Relaxed point defects in SrY2O4 (Pnma)

Each is one defect in a periodic cell, named by the atoms that it adds and removes. Nearby atoms may have rearranged, and its site needn't be the most stable one. Unless it was free, the lattice is the bulk crystal's, which may come from another functional.

N in place of one O atom (NO47Sr12Y24, charge +1, atomic moments summing to 1.5 μB), relaxed in r2SCAN:
84
Lattice="10.0724 0 0 0 10.2278 0 0 0 11.9203" pbc="T T T"
O 1.264 2.559 0.214
O 1.258 5.967 0.224
O 1.263 9.374 0.211
O 4.284 2.554 0.928
O 4.279 5.966 0.926
O 4.283 9.378 0.928
Y 5.819 0.852 1.349
Y 9.288 2.567 1.292
Y 5.809 4.262 1.341
Y 9.296 5.965 1.323
Y 5.807 7.67 1.341
Y 9.288 9.363 1.291
Sr 2.516 0.852 1.732
Sr 2.491 4.261 1.774
Sr 2.488 7.671 1.773
O 7.171 2.555 2.087
O 7.166 5.966 2.085
O 7.171 9.376 2.086
O 9.951 0.851 2.537
O 9.91 4.251 2.586
O 9.914 7.679 2.581
O 4.896 0.851 3.407
O 4.89 4.256 3.393
O 4.89 7.676 3.393
O 2.126 2.556 3.843
O 2.126 9.371 3.843
O 2.124 5.963 3.878
Sr 7.5 0.85 4.202
Sr 7.521 4.264 4.163
Sr 7.519 7.667 4.162
Y 0.766 0.847 4.49
Y 4.243 2.562 4.64
Y 0.783 4.261 4.622
Y 4.258 5.965 4.638
Y 0.781 7.664 4.62
Y 4.243 9.369 4.641
O 9.314 5.964 5.033
O 9.347 2.503 5.068
O 9.339 9.417 5.059
O 6.29 2.552 5.736
O 6.301 5.966 5.723
O 6.29 9.379 5.738
O 3.686 0.852 6.234
O 3.762 4.266 6.2
O 3.762 7.666 6.201
N 0.845 0.858 6.934
O 0.737 4.277 6.879
O 0.736 7.655 6.876
Y 5.806 0.852 7.29
Y 9.24 2.643 7.309
Y 5.802 4.272 7.274
Y 9.3 5.967 7.288
Y 5.801 7.66 7.276
Y 9.237 9.291 7.299
Sr 2.536 5.966 7.745
Sr 2.595 2.643 7.796
Sr 2.591 9.291 7.796
O 7.969 0.851 8.007
O 7.932 4.277 8.051
O 7.933 7.657 8.052
O 5.195 2.562 8.545
O 5.172 5.965 8.536
O 5.194 9.37 8.545
O 0.166 2.55 9.301
O 0.146 5.966 9.337
O 0.182 9.388 9.286
O 2.918 0.854 9.845
O 2.91 4.263 9.84
O 2.91 7.67 9.838
Sr 7.58 5.967 10.141
Sr 7.563 2.556 10.154
Sr 7.561 9.378 10.151
Y 0.785 0.854 10.593
Y 4.268 2.557 10.602
Y 0.778 4.267 10.599
Y 4.264 5.966 10.589
Y 0.777 7.668 10.597
Y 4.266 9.376 10.602
O 5.798 0.852 11.009
O 5.795 4.262 11.007
O 5.794 7.671 11.006
O 8.81 0.851 11.668
O 8.809 4.258 11.679
O 8.81 7.675 11.674

N in place of one O atom (NO47Sr12Y24, charge +3, atomic moments summing to 1.5 μB), loosely relaxed in r2SCAN:
84
Lattice="10.0724 0 0 0 10.2278 0 0 0 11.9203" pbc="T T T"
O 1.248 2.571 0.199
O 1.234 5.967 0.23
O 1.248 9.361 0.2
O 4.289 5.966 0.922
O 4.286 2.556 0.958
O 4.286 9.376 0.958
Y 9.264 2.582 1.274
Y 5.828 4.273 1.32
Y 5.828 7.66 1.32
Y 9.264 9.351 1.274
Y 5.821 0.852 1.375
Y 9.296 5.965 1.354
Sr 2.505 0.851 1.702
Sr 2.481 4.266 1.751
Sr 2.483 7.665 1.751
O 7.162 2.556 2.107
O 7.176 5.966 2.096
O 7.162 9.377 2.108
O 9.935 0.853 2.454
O 9.879 4.235 2.62
O 9.877 7.697 2.62
O 4.927 4.296 3.378
O 4.927 7.636 3.378
O 4.904 0.852 3.458
O 2.149 2.554 3.819
O 2.148 9.379 3.819
O 2.124 5.967 3.882
Sr 7.468 0.852 4.234
Sr 7.547 4.275 4.152
Sr 7.547 7.655 4.153
Y 0.696 0.854 4.357
Y 4.283 2.656 4.53
Y 4.283 9.276 4.529
Y 0.805 4.264 4.633
Y 4.25 5.966 4.645
Y 0.804 7.669 4.633
O 9.329 5.965 5.045
O 9.406 2.451 5.161
O 9.406 9.483 5.161
O 6.287 5.966 5.735
O 6.247 2.511 5.76
O 6.247 9.421 5.76
N 2.303 0.854 6.238
O 3.732 4.239 6.17
O 3.732 7.694 6.17
O 3.583 0.851 6.273
O 0.72 4.272 6.898
O 0.72 7.66 6.897
Y 5.764 4.272 7.271
Y 9.284 5.967 7.286
Y 5.764 7.661 7.271
Y 5.929 0.852 7.371
Y 9.189 2.69 7.35
Y 9.189 9.241 7.35
Sr 2.522 5.967 7.729
Sr 2.556 2.796 7.975
Sr 2.556 9.137 7.975
O 8 0.852 8.066
O 7.904 4.265 8.053
O 7.904 7.667 8.055
O 5.131 2.541 8.526
O 5.099 5.966 8.504
O 5.132 9.391 8.526
O 0.286 2.519 9.207
O 0.287 9.413 9.206
O 0.112 5.966 9.34
O 2.914 0.853 9.862
O 2.891 4.278 9.879
O 2.892 7.655 9.88
Sr 7.573 5.966 10.148
Sr 7.534 2.561 10.208
Sr 7.533 9.373 10.209
Y 0.786 0.852 10.613
Y 4.257 2.551 10.643
Y 0.752 4.277 10.619
Y 4.259 5.966 10.592
Y 0.752 7.656 10.619
Y 4.257 9.382 10.643
O 5.787 0.853 11.021
O 5.786 4.249 10.991
O 5.786 7.683 10.991
O 8.795 0.853 11.637
O 8.787 4.259 11.674
O 8.788 7.673 11.675

N in place of one O atom (NO47Sr12Y24, atomic moments summing to 0.8 μB), loosely relaxed in r2SCAN:
84
Lattice="10.0724 0 0 0 10.2278 0 0 0 11.9203" pbc="T T T"
O 1.27 2.548 0.226
O 1.264 5.963 0.236
O 1.27 9.377 0.225
O 4.28 2.563 0.934
O 4.279 5.963 0.928
O 4.281 9.363 0.934
Y 5.804 0.849 1.338
Y 9.297 2.556 1.308
Y 5.817 4.261 1.343
Y 9.297 5.962 1.312
Y 5.817 7.664 1.342
Y 9.296 9.37 1.308
Sr 2.483 0.848 1.776
Sr 2.489 4.26 1.781
Sr 2.49 7.667 1.781
O 7.168 2.548 2.076
O 7.169 5.963 2.09
O 7.168 9.378 2.076
O 9.929 0.849 2.562
O 9.925 4.254 2.569
O 9.926 7.671 2.567
O 4.889 0.849 3.388
O 4.893 4.258 3.388
O 4.894 7.668 3.388
O 2.123 2.555 3.876
O 2.126 5.963 3.868
O 2.123 9.37 3.876
Sr 7.518 0.849 4.175
Sr 7.52 4.26 4.181
Sr 7.52 7.666 4.181
Y 0.765 0.849 4.615
Y 4.251 2.554 4.644
Y 0.769 4.261 4.618
Y 4.254 5.962 4.644
Y 0.768 7.665 4.618
Y 4.251 9.372 4.643
O 9.307 2.557 5.026
O 9.308 5.963 5.03
O 9.307 9.369 5.026
O 6.293 2.553 5.727
O 6.297 5.963 5.73
O 6.293 9.372 5.727
O 3.762 0.848 6.191
O 3.768 4.264 6.191
O 3.768 7.662 6.191
O 0.727 0.849 6.865
O 0.736 4.263 6.872
O 0.736 7.662 6.872
Y 5.801 0.849 7.275
Y 9.276 2.552 7.285
Y 5.803 4.257 7.278
Y 9.285 5.963 7.29
Y 5.803 7.669 7.278
Y 9.277 9.372 7.285
Sr 2.514 2.571 7.714
Sr 2.542 5.963 7.742
Sr 2.513 9.353 7.715
O 7.931 0.849 8.039
O 7.931 4.258 8.041
O 7.931 7.667 8.042
O 5.176 2.547 8.549
O 5.179 5.963 8.536
O 5.18 9.378 8.55
O 0.125 2.563 9.335
O 0.144 5.963 9.337
O 0.125 9.363 9.335
N 2.894 0.849 9.752
O 2.908 4.277 9.839
O 2.908 7.648 9.839
Sr 7.581 2.554 10.134
Sr 7.588 5.962 10.135
Sr 7.58 9.373 10.134
Y 0.748 0.849 10.59
Y 4.279 2.595 10.605
Y 0.776 4.258 10.599
Y 4.265 5.962 10.588
Y 0.777 7.667 10.598
Y 4.279 9.33 10.604
O 5.792 0.849 11.007
O 5.809 4.276 11.009
O 5.809 7.649 11.008
O 8.827 0.849 11.649
O 8.81 4.26 11.684
O 8.81 7.665 11.684

N in place of one O atom (NO47Sr12Y24, charge +2, atomic moments summing to 0.7 μB), loosely relaxed in r2SCAN:
84
Lattice="10.0724 0 0 0 10.2278 0 0 0 11.9203" pbc="T T T"
O 1.265 2.552 0.091
O 1.271 5.93 0.198
O 1.277 9.376 0.187
O 4.268 5.97 0.947
O 4.254 2.557 0.952
O 4.277 9.377 0.957
Y 5.813 0.856 1.347
Y 9.292 2.568 1.261
Y 5.794 4.262 1.335
Y 9.287 5.983 1.34
Y 9.294 9.367 1.302
Y 5.815 7.673 1.354
Sr 2.525 0.845 1.758
Sr 2.508 4.262 1.828
Sr 2.499 7.67 1.793
O 7.182 2.563 2.046
O 7.175 5.958 2.08
O 7.189 9.392 2.078
O 10.03 0.86 2.51
O 9.967 4.258 2.533
O 9.93 7.693 2.587
O 4.947 0.871 3.43
O 4.922 4.263 3.412
O 4.921 7.687 3.411
O 2.167 2.582 3.884
O 2.133 5.987 3.888
O 2.136 9.401 3.871
Sr 7.51 4.291 4.115
Sr 7.488 0.837 4.165
Sr 7.521 7.679 4.201
Y 0.766 0.888 4.499
Y 0.773 4.297 4.617
Y 0.792 7.696 4.648
Y 4.274 2.569 4.65
Y 4.269 5.984 4.653
Y 4.261 9.384 4.656
O 9.32 2.532 4.916
O 9.316 5.987 5.029
O 9.395 9.49 5.117
O 6.313 5.972 5.743
O 6.47 2.576 5.829
O 6.317 9.384 5.752
O 3.736 0.88 6.208
O 3.794 4.28 6.194
O 3.755 7.686 6.2
O 0.64 4.221 6.858
O 0.719 7.695 6.898
Y 8.924 2.612 7.053
Y 5.772 0.842 7.315
Y 5.8 4.304 7.305
Y 9.294 5.961 7.295
Y 5.794 7.674 7.288
Y 9.189 9.319 7.349
N 0.661 1.088 7.44
Sr 2.678 2.664 7.714
Sr 2.528 6 7.747
Sr 2.586 9.359 7.8
O 7.875 0.857 8.085
O 7.923 4.277 8.138
O 7.919 7.657 8.07
O 0.433 1.892 8.547
O 5.169 2.575 8.564
O 5.16 5.983 8.554
O 5.153 9.367 8.555
O 0.174 5.944 9.326
O 0.098 9.347 9.347
O 2.882 4.261 9.812
O 2.897 7.666 9.841
O 2.925 0.82 9.873
Sr 7.437 2.551 10.153
Sr 7.576 5.966 10.159
Sr 7.562 9.38 10.176
Y 0.823 0.764 10.629
Y 4.193 2.548 10.622
Y 4.262 5.97 10.599
Y 0.767 7.668 10.578
Y 4.264 9.361 10.621
Y 0.829 4.359 10.677
O 5.77 0.862 11.021
O 5.761 4.253 11.015
O 5.789 7.664 11.023
O 8.841 0.874 11.629
O 8.845 4.236 11.621
O 8.827 7.667 11.702

N in place of one O atom (NO95Sr24Y48, charge -1), loosely relaxed in r2SCAN:
168
Lattice="-10.0724 -10.2278 0 10.0724 -10.2278 0 -10.0724 0 11.9203" pbc="T T T"
O 1.276 -17.899 0.233
O 1.265 -14.491 0.241
O -8.796 -11.079 0.233
O 1.265 -4.26 0.241
O 1.242 -11.107 0.262
O 1.242 -7.644 0.262
O -5.794 -14.485 0.924
O 4.279 -14.494 0.924
O -5.787 -11.078 0.921
O 4.288 -11.087 0.93
O -5.787 -7.673 0.921
O 4.288 -7.665 0.93
Y -0.773 -17.898 1.31
Y -4.263 -16.198 1.327
Y -0.777 -14.49 1.316
Y -4.258 -12.788 1.335
Y 5.81 -12.782 1.327
Y -0.783 -11.075 1.316
Y -4.246 -9.376 1.335
Y 5.807 -9.376 1.328
Y -0.783 -7.676 1.316
Y -4.258 -5.963 1.335
Y -0.777 -4.261 1.316
Y -0.773 -0.853 1.31
Sr 2.494 -9.375 1.732
Sr 2.495 -16.192 1.783
Sr -7.578 -12.786 1.783
Sr 2.489 -12.78 1.78
Sr -7.571 -9.375 1.786
Sr 2.489 -5.971 1.78
O -2.899 -17.9 2.084
O -2.905 -14.491 2.092
O -2.914 -11.088 2.1
O 7.173 -11.08 2.084
O -2.914 -7.664 2.1
O -2.905 -4.261 2.092
O -0.144 -16.197 2.576
O -0.163 -12.789 2.587
O -10.213 -9.376 2.572
O -0.155 -9.376 2.585
O -0.163 -5.963 2.587
O -0.144 -2.555 2.576
O -5.181 -16.192 3.386
O -5.186 -12.782 3.382
O -5.186 -9.376 3.381
O 4.903 -9.376 3.392
O -5.186 -5.969 3.381
O -5.181 -2.559 3.386
O -7.943 -14.488 3.875
O 2.129 -14.492 3.875
O -7.94 -11.079 3.876
O 2.129 -11.083 3.872
O -7.94 -7.673 3.876
O 2.129 -7.669 3.872
Sr -2.545 -16.195 4.171
Sr -2.542 -12.783 4.174
Sr -12.62 -9.375 4.173
Sr -2.546 -9.375 4.189
Sr -2.542 -5.968 4.174
Sr -2.545 -2.556 4.17
Y -5.814 -17.898 4.635
Y -5.811 -14.487 4.641
Y -9.297 -12.781 4.625
Y 0.775 -12.785 4.623
Y 4.259 -11.081 4.635
Y -9.299 -9.375 4.623
Y 0.78 -9.375 4.617
Y -9.297 -5.97 4.625
Y 0.775 -5.966 4.623
Y -5.811 -4.264 4.641
Y -5.809 -11.08 4.652
Y -5.809 -7.672 4.652
O -0.751 -14.491 5.038
O -10.829 -11.08 5.034
O -0.75 -11.081 5.043
O -10.829 -7.671 5.034
O -0.75 -7.67 5.043
O -0.751 -4.26 5.038
O -3.772 -17.9 5.722
O -3.766 -14.497 5.713
O -13.844 -11.079 5.722
O -3.767 -11.078 5.722
O -3.767 -7.673 5.722
O -3.766 -4.254 5.713
O -6.302 -16.194 6.192
O -6.292 -12.79 6.192
O -6.292 -9.375 6.196
O 3.767 -9.375 6.191
O -6.292 -5.96 6.192
O -6.302 -2.557 6.192
O -9.312 -16.191 6.88
O -9.322 -12.784 6.879
O 0.761 -12.788 6.88
O -9.334 -9.375 6.875
O 0.76 -9.375 6.879
O -9.322 -5.967 6.879
Y -4.259 -16.194 7.272
Y -10.841 -14.485 7.297
Y -0.768 -14.494 7.297
Y -4.249 -12.787 7.272
Y -10.85 -11.081 7.298
Y -0.772 -11.08 7.297
Y -14.335 -9.375 7.274
Y -4.269 -9.375 7.308
Y -10.85 -7.67 7.298
Y -0.772 -7.671 7.297
Y -4.249 -5.963 7.271
Y -4.259 -2.556 7.272
Sr -7.526 -17.895 7.742
Sr 2.547 -11.084 7.743
Sr -7.519 -14.474 7.752
Sr -7.532 -11.059 7.77
Sr -7.532 -7.691 7.77
Sr -7.519 -4.277 7.752
O -12.207 -12.788 8.033
O -2.116 -12.792 8.033
O -12.211 -9.375 8.032
O -2.121 -9.375 8.035
O -12.207 -5.963 8.033
O -2.116 -5.958 8.033
O -4.894 -17.899 8.53
O -4.88 -14.494 8.531
O -14.967 -11.079 8.53
O -4.88 -4.256 8.531
O -4.808 -11.109 8.555
O -4.808 -7.641 8.555
O -9.912 -17.895 9.339
O -9.925 -14.484 9.347
O 0.16 -11.083 9.339
O -9.925 -4.266 9.347
O -9.983 -11.09 9.359
O -9.983 -7.66 9.359
O -7.163 -16.196 9.834
O -7.168 -12.815 9.826
O -17.237 -9.375 9.833
N -7.158 -9.375 9.814
O -7.168 -5.935 9.826
O -7.163 -2.554 9.834
Sr -12.558 -14.484 10.136
Sr -12.551 -11.073 10.143
Sr -2.514 -11.088 10.133
Sr -12.551 -7.678 10.142
Sr -2.514 -7.663 10.134
Sr -12.558 -4.267 10.135
Y -9.296 -19.603 10.599
Y -9.291 -16.187 10.603
Y -5.797 -14.476 10.582
Y -9.288 -12.772 10.606
Y -15.879 -11.084 10.583
Y -5.837 -11.035 10.568
Y -9.248 -9.375 10.584
Y -15.879 -7.666 10.583
Y -5.837 -7.716 10.568
Y -9.288 -5.978 10.606
Y -5.797 -4.274 10.582
Y -9.291 -2.563 10.603
O -14.35 -12.775 11
O -4.25 -12.827 11.01
O -14.362 -9.375 10.997
O -4.236 -9.375 11.014
O -14.35 -5.976 11
O -4.25 -5.924 11.01
O -11.327 -16.196 11.685
O -11.346 -12.793 11.691
O -11.383 -9.375 11.722
O -1.25 -9.376 11.686
O -11.346 -5.958 11.691
O -11.327 -2.555 11.686
